Relaxed structures: P63/mmc Zr3Al3C5(0001) on P63/mmc Er(10-10)

10 cells of Zr3Al3C5(0001) on 5 of Er(10-10), with [14-50] along [2-423]; the film is strained by +2.0% and −0.4% in the plane and −0.4% along its normal. The learned potential PET-MAD placed the film on the substrate, for up to three pairs of terminations. DFT then relaxed up to 6 Å on each side of the interface, with the rest of the substrate held and the rest of the film rigid, and the same atoms of each slab alone.

The interface (30 Al, 50 C, 40 Er and 30 Zr atoms), relaxed in r2SCAN+rVV10:
150
Lattice="-7.1369 5.5164 0 -3.5685 -11.0329 0 0 0 38.4" pbc="T T F"
Er -5.364 -6.897 6.95
Er -8.933 -1.381 6.95
Er -5.364 -1.381 6.95
Er -1.796 -1.381 6.95
Er -5.364 4.136 6.95
Er -3.58 -9.659 8.091
Er -7.149 -4.142 8.091
Er -3.58 -4.142 8.091
Er -7.149 1.374 8.091
Er -3.58 1.374 8.091
Er -7.143 -6.897 10.066
Er -3.574 -6.897 10.066
Er -7.143 -1.381 10.066
Er -3.574 -1.381 10.066
Er -7.143 4.136 10.066
Er -8.926 -4.14 11.168
Er -5.357 -4.14 11.168
Er -1.789 -4.14 11.168
Er -5.357 1.377 11.168
Er -1.789 1.377 11.168
Er -5.371 4.134 13.174
Er -5.339 -6.837 13.27
Er -8.905 -1.38 13.332
Er -5.325 -1.414 13.343
Er -1.788 -1.442 13.3
Er -3.564 -9.629 14.117
Er -3.544 -4.159 14.149
Er -7.21 -4.118 14.126
Er -7.046 1.309 14.127
Er -3.561 1.38 14.112
Er -7.045 -1.434 16.504
Er -8.784 -6.973 16.626
Er -5.574 -8.068 16.721
Er -1.317 -0.33 16.714
Er -3.068 -5.956 16.843
Er -3.826 -2.403 16.864
Er -6.11 -4.744 17.046
Er -9.418 -3.69 17.119
Er -4.622 0.816 17.119
Er -7.87 1.901 17.124
Al -6.913 -6.651 19.223
Al -2.542 1.131 19.245
Al -3.714 -7.692 19.261
Al -10.11 -5.587 19.255
Al -4.285 -4.386 19.285
Al -7.517 -3.221 19.275
Al -1.923 -2.101 19.294
Al -5.163 -1.128 19.268
Al -8.271 -0.082 19.255
Al -5.82 2.326 19.29
C -6.248 -4.765 19.907
C -9.482 -3.668 19.88
C -4.519 0.773 19.89
C -7.748 1.872 19.895
C -5.582 -8.065 20.046
C -3.048 -5.88 20.011
C -3.795 -2.526 20.016
C -8.779 -6.95 20.096
C -6.99 -1.449 20.133
C -1.286 -0.329 20.069
Zr -4.261 -9.559 21.542
Zr -4.958 -6.254 21.534
Zr -8.176 -5.151 21.524
Zr -2.455 -4.042 21.543
Zr -6.387 0.366 21.543
Zr -3.893 2.592 21.543
Zr -5.673 -2.931 21.559
Zr -8.881 -1.836 21.55
Zr -3.178 -0.727 21.552
Zr -7.106 3.695 21.569
C -3.662 -7.709 22.81
C -6.872 -6.603 22.804
C -10.076 -5.501 22.81
C -4.362 -4.403 22.807
C -7.584 -3.302 22.812
C -1.881 -2.193 22.814
C -5.088 -1.084 22.814
C -8.294 0.013 22.809
C -2.585 1.119 22.811
C -5.802 2.22 22.815
Zr -5.561 -8.075 24.198
Zr -8.771 -6.971 24.199
Zr -3.064 -5.871 24.195
Zr -6.276 -4.768 24.189
Zr -9.487 -3.666 24.19
Zr -3.777 -2.559 24.198
Zr -6.99 -1.457 24.203
Zr -1.281 -0.351 24.201
Zr -4.493 0.753 24.192
Zr -7.704 1.853 24.193
C -4.251 -9.554 25.581
C -4.965 -6.244 25.581
C -8.176 -5.141 25.581
C -2.467 -4.037 25.581
C -5.678 -2.934 25.581
C -8.89 -1.831 25.581
C -3.181 -0.727 25.581
C -6.392 0.376 25.581
C -3.894 2.582 25.581
C -7.106 3.686 25.581
Zr -3.659 -7.708 26.828
Zr -6.871 -6.605 26.828
Zr -10.083 -5.502 26.828
Zr -4.373 -4.398 26.828
Zr -7.585 -3.295 26.828
Zr -1.875 -2.192 26.828
Zr -5.087 -1.088 26.828
Zr -8.298 0.015 26.828
Zr -2.589 1.118 26.828
Zr -5.8 2.221 26.828
C -5.558 -8.083 28.251
C -8.769 -6.98 28.251
C -3.06 -5.877 28.251
C -6.272 -4.773 28.251
C -9.483 -3.67 28.251
C -3.773 -2.567 28.251
C -6.985 -1.464 28.251
C -1.276 -0.36 28.251
C -4.487 0.743 28.251
C -7.699 1.846 28.251
Al -4.25 -9.552 29.125
Al -4.963 -6.242 29.125
Al -8.175 -5.139 29.125
Al -2.466 -4.036 29.125
Al -5.677 -2.932 29.125
Al -8.889 -1.829 29.125
Al -3.179 -0.726 29.125
Al -6.391 0.378 29.125
Al -3.893 2.584 29.125
Al -7.105 3.687 29.125
C -4.254 -9.55 31.091
C -4.967 -6.24 31.091
C -8.179 -5.137 31.091
C -2.469 -4.034 31.091
C -5.681 -2.93 31.091
C -8.893 -1.827 31.091
C -3.183 -0.724 31.091
C -6.395 0.38 31.091
C -3.897 2.586 31.091
C -7.108 3.69 31.091
Al -5.552 -8.093 31.282
Al -8.764 -6.99 31.282
Al -3.054 -5.887 31.282
Al -6.266 -4.783 31.282
Al -9.477 -3.68 31.282
Al -3.768 -2.577 31.282
Al -6.979 -1.473 31.282
Al -1.27 -0.37 31.282
Al -4.481 0.733 31.282
Al -7.693 1.836 31.282

The strained slab of P63/mmc Zr3Al3C5(0001) alone (30 Al, 50 C and 30 Zr atoms), relaxed in r2SCAN+rVV10:
110
Lattice="-7.1369 5.5164 0 -3.5685 -11.0329 0 0 0 25.6" pbc="T T F"
Al -3.652 -7.697 6.833
Al -6.864 -6.594 6.833
Al -10.075 -5.491 6.833
Al -4.365 -4.388 6.833
Al -7.578 -3.285 6.833
Al -1.868 -2.181 6.833
Al -5.08 -1.077 6.833
Al -8.291 0.026 6.833
Al -2.581 1.129 6.833
Al -5.794 2.232 6.833
C -5.561 -8.057 7.334
C -8.773 -6.955 7.333
C -3.062 -5.851 7.334
C -6.274 -4.746 7.333
C -9.487 -3.644 7.333
C -3.777 -2.54 7.333
C -6.988 -1.438 7.334
C -1.278 -0.334 7.333
C -4.489 0.77 7.334
C -7.702 1.873 7.333
Zr -4.235 -9.555 9.065
Zr -4.949 -6.245 9.065
Zr -8.16 -5.141 9.065
Zr -2.451 -4.038 9.065
Zr -5.662 -2.935 9.065
Zr -8.874 -1.832 9.065
Zr -3.164 -0.728 9.065
Zr -6.376 0.375 9.065
Zr -3.878 2.581 9.065
Zr -7.09 3.685 9.065
C -3.647 -7.705 10.263
C -6.858 -6.601 10.263
C -10.07 -5.498 10.263
C -4.36 -4.395 10.263
C -7.572 -3.292 10.263
C -1.862 -2.188 10.263
C -5.074 -1.085 10.263
C -8.286 0.018 10.263
C -2.576 1.121 10.263
C -5.788 2.225 10.263
Zr -5.548 -8.073 11.662
Zr -8.76 -6.969 11.662
Zr -3.05 -5.866 11.662
Zr -6.262 -4.763 11.662
Zr -9.474 -3.66 11.662
Zr -3.764 -2.556 11.662
Zr -6.976 -1.453 11.662
Zr -1.266 -0.35 11.662
Zr -4.478 0.754 11.662
Zr -7.689 1.857 11.662
C -4.243 -9.545 13.044
C -4.957 -6.235 13.044
C -8.168 -5.132 13.044
C -2.459 -4.029 13.044
C -5.67 -2.925 13.044
C -8.882 -1.822 13.044
C -3.172 -0.719 13.044
C -6.384 0.384 13.044
C -3.886 2.591 13.044
C -7.098 3.694 13.044
Zr -3.651 -7.7 14.29
Zr -6.863 -6.596 14.29
Zr -10.075 -5.493 14.29
Zr -4.365 -4.39 14.29
Zr -7.577 -3.286 14.29
Zr -1.867 -2.183 14.29
Zr -5.079 -1.08 14.29
Zr -8.29 0.024 14.29
Zr -2.581 1.127 14.29
Zr -5.792 2.23 14.29
C -5.55 -8.075 15.713
C -8.761 -6.971 15.713
C -3.052 -5.868 15.713
C -6.264 -4.765 15.713
C -9.475 -3.662 15.713
C -3.765 -2.558 15.713
C -6.977 -1.455 15.713
C -1.268 -0.352 15.713
C -4.479 0.752 15.713
C -7.691 1.855 15.713
Al -4.242 -9.543 16.587
Al -4.955 -6.234 16.587
Al -8.167 -5.13 16.587
Al -2.458 -4.027 16.587
Al -5.669 -2.924 16.587
Al -8.881 -1.821 16.587
Al -3.171 -0.717 16.587
Al -6.383 0.386 16.587
Al -3.885 2.593 16.587
Al -7.097 3.696 16.587
C -4.246 -9.541 18.553
C -4.959 -6.232 18.553
C -8.171 -5.128 18.553
C -2.461 -4.025 18.553
C -5.673 -2.922 18.553
C -8.885 -1.818 18.553
C -3.175 -0.715 18.553
C -6.387 0.388 18.553
C -3.889 2.595 18.553
C -7.1 3.698 18.553
Al -5.544 -8.085 18.744
Al -8.756 -6.981 18.744
Al -3.046 -5.878 18.744
Al -6.258 -4.775 18.744
Al -9.469 -3.671 18.744
Al -3.76 -2.568 18.744
Al -6.971 -1.465 18.744
Al -1.262 -0.362 18.744
Al -4.473 0.742 18.744
Al -7.685 1.845 18.744

The interface (30 Al, 50 C, 40 Er and 30 Zr atoms), relaxed in r2SCAN+rVV10:
150
Lattice="-7.1369 5.5164 0 -3.5685 -11.0329 0 0 0 38.4" pbc="T T F"
Er -5.364 -6.897 7.123
Er -8.933 -1.381 7.123
Er -5.364 -1.381 7.123
Er -1.796 -1.381 7.123
Er -5.364 4.136 7.123
Er -3.58 -9.659 8.265
Er -7.149 -4.142 8.265
Er -3.58 -4.142 8.265
Er -7.149 1.374 8.265
Er -3.58 1.374 8.265
Er -7.143 -6.897 10.24
Er -3.574 -6.897 10.24
Er -7.143 -1.381 10.24
Er -3.574 -1.381 10.24
Er -7.143 4.136 10.24
Er -8.926 -4.14 11.342
Er -5.357 -4.14 11.342
Er -1.789 -4.14 11.342
Er -5.357 1.377 11.342
Er -1.789 1.377 11.342
Er -5.405 -1.38 13.383
Er -1.821 -1.345 13.427
Er -5.36 -6.943 13.534
Er -5.403 4.085 13.522
Er -8.941 -1.396 13.556
Er -7.217 1.348 14.319
Er -3.485 -9.702 14.358
Er -7.109 -4.205 14.425
Er -3.63 -4.065 14.393
Er -3.639 1.353 14.377
Er -3.636 -7.088 16.446
Er -6.883 -1.418 16.454
Er -7.454 4.097 16.563
Er -3.668 -1.281 16.722
Er -7.366 -6.87 16.919
Er -1.805 1.367 17.064
Er -1.899 -4.461 17.159
Er -5.588 1.582 17.197
Er -5.264 -4.444 17.373
Er -8.695 -3.891 17.412
C -5.721 -6.458 19.139
Al -2.004 -0.654 19.086
C -2.515 -7.662 19.214
C -6.453 -3.17 19.18
C -0.699 -2.082 19.249
C -3.931 -0.956 19.243
C -7.155 0.19 19.184
Al -5.945 3.825 19.177
C -8.958 -5.341 19.294
C -3.211 -4.272 19.298
C -4.67 2.341 19.306
C -5.092 -9.803 19.371
Al -3.768 -6.158 19.401
Al -7.757 -1.667 19.413
Al -4.504 -2.767 19.541
Al -3.225 -9.465 19.632
Al -6.337 -8.32 19.567
Al -7.051 -5.042 19.602
Al -1.28 -3.867 19.735
Al -5.216 0.442 19.672
Al -2.509 -7.59 21.311
Al -5.681 -6.486 21.323
Al -8.973 -5.444 21.339
Al -3.264 -4.305 21.336
Al -6.459 -3.134 21.308
Al -0.694 -1.953 21.299
Al -3.826 -0.964 21.311
Al -7.16 0.106 21.349
Al -4.717 2.42 21.33
Al -1.524 1.162 21.357
C -7.017 -5.023 21.84
C -3.126 -9.448 21.892
C -6.335 -8.31 21.911
C -3.807 -6.146 21.95
C -1.31 -3.892 21.873
C -4.537 -2.801 21.884
C -7.756 -1.713 21.939
C -5.231 0.491 21.866
C -2.025 -0.621 22.11
C -5.978 3.821 22.085
Zr -4.44 -7.949 23.574
Zr -7.655 -6.849 23.587
Zr -1.941 -5.747 23.585
Zr -5.144 -4.637 23.585
Zr -8.366 -3.531 23.576
Zr -2.64 -2.417 23.577
Zr -5.855 -1.328 23.574
Zr -0.154 -0.231 23.597
Zr -3.361 0.874 23.585
Zr -6.582 2.005 23.579
C -5.021 -9.79 24.789
C -2.523 -7.584 24.789
C -5.735 -6.481 24.789
C -8.947 -5.377 24.789
C -3.237 -4.274 24.789
C -6.449 -3.171 24.789
C -0.739 -2.067 24.789
C -3.951 -0.964 24.789
C -7.162 0.139 24.789
C -4.664 2.346 24.789
Zr -3.116 -9.427 26.169
Zr -6.327 -8.323 26.169
Zr -3.829 -6.117 26.169
Zr -7.041 -5.013 26.169
Zr -1.331 -3.91 26.169
Zr -4.543 -2.807 26.169
Zr -7.755 -1.704 26.169
Zr -2.045 -0.6 26.169
Zr -5.257 0.503 26.169
Zr -5.971 3.813 26.169
C -4.423 -7.958 27.563
C -7.635 -6.854 27.563
C -1.925 -5.751 27.563
C -5.137 -4.648 27.563
C -8.349 -3.545 27.563
C -2.639 -2.441 27.563
C -5.851 -1.338 27.563
C -0.141 -0.235 27.563
C -3.353 0.869 27.563
C -6.564 1.972 27.563
Zr -5.014 -9.804 28.761
Zr -2.516 -7.597 28.761
Zr -5.727 -6.494 28.761
Zr -8.939 -5.39 28.761
Zr -3.229 -4.287 28.761
Zr -6.441 -3.184 28.761
Zr -0.731 -2.081 28.761
Zr -3.943 -0.977 28.761
Zr -7.155 0.126 28.761
Zr -4.657 2.333 28.761
C -3.12 -9.413 30.546
C -6.332 -8.31 30.546
C -3.834 -6.103 30.546
C -7.046 -5 30.546
C -1.336 -3.897 30.546
C -4.548 -2.793 30.546
C -7.76 -1.69 30.546
C -2.05 -0.587 30.546
C -5.262 0.517 30.546
C -5.975 3.826 30.546
Al -4.424 -7.951 30.967
Al -7.636 -6.848 30.967
Al -1.926 -5.745 30.967
Al -5.138 -4.641 30.967
Al -8.349 -3.538 30.967
Al -2.64 -2.435 30.967
Al -5.851 -1.331 30.967
Al -0.142 -0.228 30.967
Al -3.353 0.875 30.967
Al -6.565 1.978 30.967

The strained slab of P63/mmc Zr3Al3C5(0001) alone (30 Al, 50 C and 30 Zr atoms), relaxed in r2SCAN+rVV10:
110
Lattice="-7.1369 5.5164 0 -3.5685 -11.0329 0 0 0 25.6" pbc="T T F"
Al -3.147 -9.486 6.837
Al -6.359 -8.383 6.837
Al -3.86 -6.177 6.837
Al -7.072 -5.073 6.837
Al -1.363 -3.97 6.837
Al -4.574 -2.866 6.837
Al -7.786 -1.763 6.837
Al -2.076 -0.66 6.837
Al -5.288 0.444 6.837
Al -6.002 3.753 6.837
C -5.068 -9.833 7.025
C -2.569 -7.627 7.025
C -5.781 -6.523 7.025
C -8.993 -5.42 7.025
C -3.284 -4.317 7.025
C -6.495 -3.214 7.025
C -0.786 -2.111 7.025
C -3.997 -1.007 7.025
C -7.208 0.096 7.025
C -4.711 2.303 7.025
Al -5.062 -9.841 8.992
Al -2.564 -7.635 8.992
Al -5.775 -6.532 8.992
Al -8.987 -5.428 8.992
Al -3.277 -4.325 8.992
Al -6.489 -3.222 8.992
Al -0.779 -2.119 8.992
Al -3.991 -1.015 8.992
Al -7.203 0.088 8.992
Al -4.705 2.295 8.992
C -3.162 -9.47 9.87
C -6.374 -8.367 9.87
C -3.876 -6.16 9.87
C -7.088 -5.057 9.87
C -1.378 -3.954 9.87
C -4.59 -2.851 9.87
C -7.801 -1.747 9.87
C -2.092 -0.644 9.87
C -5.303 0.459 9.87
C -6.017 3.769 9.87
Zr -4.47 -7.992 11.288
Zr -7.681 -6.888 11.288
Zr -1.972 -5.785 11.288
Zr -5.184 -4.682 11.288
Zr -8.395 -3.579 11.288
Zr -2.686 -2.475 11.288
Zr -5.897 -1.372 11.288
Zr -0.188 -0.269 11.288
Zr -3.399 0.835 11.288
Zr -6.611 1.938 11.288
C -5.064 -9.835 12.592
C -2.566 -7.628 12.592
C -5.778 -6.525 12.592
C -8.989 -5.422 12.592
C -3.28 -4.318 12.592
C -6.491 -3.215 12.592
C -0.782 -2.112 12.592
C -3.993 -1.008 12.592
C -7.205 0.095 12.592
C -4.707 2.301 12.592
Zr -3.159 -9.471 13.972
Zr -6.37 -8.368 13.972
Zr -3.872 -6.161 13.972
Zr -7.084 -5.058 13.972
Zr -1.374 -3.955 13.972
Zr -4.586 -2.851 13.972
Zr -7.798 -1.748 13.972
Zr -2.088 -0.645 13.972
Zr -5.3 0.459 13.972
Zr -6.013 3.768 13.972
C -4.466 -8.002 15.366
C -7.678 -6.899 15.366
C -1.968 -5.796 15.366
C -5.18 -4.692 15.366
C -8.391 -3.589 15.366
C -2.682 -2.486 15.366
C -5.893 -1.382 15.366
C -0.184 -0.279 15.366
C -3.395 0.824 15.366
C -6.607 1.927 15.366
Zr -5.056 -9.848 16.564
Zr -2.558 -7.641 16.564
Zr -5.77 -6.538 16.564
Zr -8.982 -5.435 16.564
Zr -3.272 -4.332 16.564
Zr -6.484 -3.228 16.564
Zr -0.774 -2.125 16.564
Zr -3.986 -1.022 16.564
Zr -7.197 0.082 16.564
Zr -4.699 2.288 16.564
C -3.163 -9.457 18.349
C -6.375 -8.354 18.349
C -3.877 -6.148 18.349
C -7.088 -5.044 18.349
C -1.379 -3.941 18.349
C -4.591 -2.838 18.349
C -7.802 -1.734 18.349
C -2.093 -0.631 18.349
C -5.304 0.472 18.349
C -6.018 3.782 18.349
Al -4.467 -7.996 18.77
Al -7.678 -6.892 18.77
Al -1.969 -5.789 18.77
Al -5.18 -4.686 18.77
Al -8.392 -3.582 18.77
Al -2.682 -2.479 18.77
Al -5.894 -1.376 18.77
Al -0.184 -0.273 18.77
Al -3.396 0.831 18.77
Al -6.608 1.934 18.77
